Relaxed structures: BaLa2Mn2O7

One point defect at a time was put into BaLa2Mn2O7: Mn vacancy; Ba-on-La antisite. The perfect cell has 24 atoms. Its lattice was held, and the atoms relaxed.

BaLa2Mn2O7 (I4/mmm), spin-polarized, relaxed in r2SCAN:
{"group": "I4/mmm", "cell": {"a": 3.935, "c": 20.628}, "sites": [["Ba", "2a", 0, 0, 0], ["La", "4e", 0, 0, 0.1815], ["Mn", "4e", 0, 0, 0.4026], ["O", "2b", 0, 0, 0.5], ["O", "4e", 0, 0, 0.2955], ["O", "8g", 0, 0.5, 0.1049]]}

BaLa2Mn2O7 (I4/mmm), spin-polarized, relaxed in PBEsol:
{"group": "I4/mmm", "cell": {"a": 3.902, "c": 20.375}, "sites": [["Ba", "2a", 0, 0, 0], ["La", "4e", 0, 0, 0.1811], ["Mn", "4e", 0, 0, 0.4024], ["O", "2b", 0, 0, 0.5], ["O", "4e", 0, 0, 0.2959], ["O", "8g", 0, 0.5, 0.1047]]}

BaLa2Mn2O7 (I4/mmm), spin-polarized, relaxed in r2SCAN+rVV10:
{"group": "I4/mmm", "cell": {"a": 3.921, "c": 20.57}, "sites": [["Ba", "2a", 0, 0, 0], ["La", "4e", 0, 0, 0.1814], ["Mn", "4e", 0, 0, 0.4027], ["O", "2b", 0, 0, 0.5], ["O", "4e", 0, 0, 0.2957], ["O", "8g", 0, 0.5, 0.1047]]}

A neutral Mn vacancy in BaLa2Mn2O7 (I4/mmm), 24-atom cell, spin-polarized, relaxed in r2SCAN:
23
Lattice="-3.9353 3.9353 0 -3.9353 -3.9353 0 1.9676 1.9676 10.3139" pbc="T T T"
O -1.968 1.968 0.232
O -1.968 -1.968 0.325
Mn -1.968 -1.968 2.047
Mn -1.968 1.968 2.028
O -3.94 -1.939 2.205
O -5.875 -0.004 2.205
O -1.996 0.004 2.205
O -3.931 1.939 2.205
La -3.935 0 3.764
La 0 0 3.789
O -1.968 -1.968 4.141
O -1.968 1.968 4.096
O 0 0 5.934
O -3.935 0 6.154
La -1.968 -1.968 6.658
La -1.968 1.968 6.666
Mn -3.935 0 8.035
O -2.109 0.001 8.115
O -3.934 1.827 8.115
O -0.001 2.109 8.115
O -1.827 3.934 8.115
Ba -1.968 -1.968 10.156
Ba -1.968 1.968 10.163

A neutral Mn vacancy in BaLa2Mn2O7 (I4/mmm), 24-atom cell, spin-polarized, relaxed in PBEsol:
23
Lattice="-3.9018 3.9018 0 -3.9018 -3.9018 0 1.9509 1.9509 10.1876" pbc="T T T"
O -1.951 1.951 0.176
O -1.951 -1.951 0.294
Mn -1.951 -1.951 2.013
Mn -1.951 1.951 1.989
O -3.907 -1.922 2.17
O -5.824 -0.005 2.17
O -1.98 0.005 2.17
O -3.897 1.922 2.17
La -3.902 0 3.718
La 0 0 3.731
O -1.951 -1.951 4.103
O -1.951 1.951 4.056
O 0 0 5.875
O -3.902 0 6.088
La -1.951 -1.951 6.567
La -1.951 1.951 6.574
Mn -3.902 0 7.979
O -2.084 0.002 8.03
O -3.9 1.818 8.03
O -0.002 2.084 8.03
O -1.818 3.9 8.03
Ba -1.951 -1.951 10.042
Ba -1.951 1.951 10.05

A neutral Mn vacancy in BaLa2Mn2O7 (I4/mmm), 24-atom cell, spin-polarized, relaxed in r2SCAN+rVV10:
23
Lattice="-3.9212 3.9212 0 -3.9212 -3.9212 0 1.9606 1.9606 10.285" pbc="T T T"
O -1.961 1.961 0.205
O -1.961 -1.961 0.31
Mn -1.961 -1.961 2.03
Mn -1.961 1.961 2.01
O -3.926 -1.932 2.187
O -5.853 -0.005 2.187
O -1.989 0.005 2.187
O -3.916 1.932 2.187
La -3.921 0 3.759
La 0 0 3.777
O -1.961 -1.961 4.125
O -1.961 1.961 4.076
O 0 0 5.923
O -3.921 0 6.15
La -1.961 -1.961 6.643
La -1.961 1.961 6.652
Mn -3.921 0 8.045
O -2.095 0.001 8.105
O -3.92 1.826 8.105
O -0.001 2.095 8.105
O -1.826 3.92 8.105
Ba -1.961 -1.961 10.131
Ba -1.961 1.961 10.138

A neutral Ba-on-La antisite in BaLa2Mn2O7 (I4/mmm), 24-atom cell, spin-polarized, relaxed in r2SCAN:
24
Lattice="-3.9353 3.9353 0 -3.9353 -3.9353 0 1.9676 1.9676 10.3139" pbc="T T T"
Ba 0 0 0.031
Mn -1.968 -1.968 1.992
Mn -1.968 1.968 1.986
O -3.935 -1.911 2.071
O -5.846 0 2.071
O -2.024 0 2.071
O -3.935 1.911 2.071
La -3.935 0 3.714
Ba 0 0 3.835
O -1.968 -1.968 4.23
O -1.968 1.968 4.238
O -3.935 0 6.164
O 0 0 6.377
La -1.968 -1.968 6.577
La -1.968 1.968 6.574
O -1.98 -0.003 8.173
O -3.938 1.956 8.173
O 0.003 1.98 8.173
O -1.956 3.938 8.173
Mn -3.935 0 8.319
Mn 0 0 8.315
O -3.935 0 10.23
O 0 0 10.22
Ba -1.968 1.968 10.305

A neutral Ba-on-La antisite in BaLa2Mn2O7 (I4/mmm), 24-atom cell, spin-polarized, relaxed in PBEsol:
24
Lattice="-3.9018 3.9018 0 -3.9018 -3.9018 0 1.9509 1.9509 10.1876" pbc="T T T"
Ba 0 0 0.04
Mn -1.951 -1.951 1.981
O -3.9 -1.895 2.044
O -5.797 0.002 2.044
O -2.007 -0.002 2.044
O -3.904 1.895 2.044
Mn -1.951 1.951 1.971
La -3.902 0 3.657
Ba 0 0 3.775
O -1.951 -1.951 4.134
O -1.951 1.951 4.153
O -3.902 0 6.072
O 0 0 6.286
La -1.951 -1.951 6.498
La -1.951 1.951 6.496
O -1.96 -0.004 8.075
O -3.906 1.941 8.075
O 0.004 1.96 8.075
O -1.941 3.906 8.075
Mn -3.902 0 8.22
Mn 0 0 8.216
O -3.902 0 10.146
O 0 0 10.136
Ba -1.951 1.951 10.185

A neutral Ba-on-La antisite in BaLa2Mn2O7 (I4/mmm), 24-atom cell, spin-polarized, relaxed in r2SCAN+rVV10:
24
Lattice="-3.9212 3.9212 0 -3.9212 -3.9212 0 1.9606 1.9606 10.285" pbc="T T T"
Ba 0 0 0.032
Mn -1.961 -1.961 1.986
Mn -1.961 1.961 1.979
O -3.921 -1.905 2.061
O -5.826 0 2.061
O -2.016 0 2.061
O -3.921 1.905 2.061
La -3.921 0 3.703
Ba 0 0 3.821
O -1.961 -1.961 4.21
O -1.961 1.961 4.217
O -3.921 0 6.145
O 0 0 6.355
La -1.961 -1.961 6.557
La -1.961 1.961 6.554
O -1.971 -0.003 8.155
O -3.924 1.95 8.155
O 0.003 1.971 8.155
O -1.95 3.924 8.155
Mn -3.921 0 8.3
Mn 0 0 8.295
O -3.921 0 10.211
O 0 0 10.198
Ba -1.961 1.961 10.276
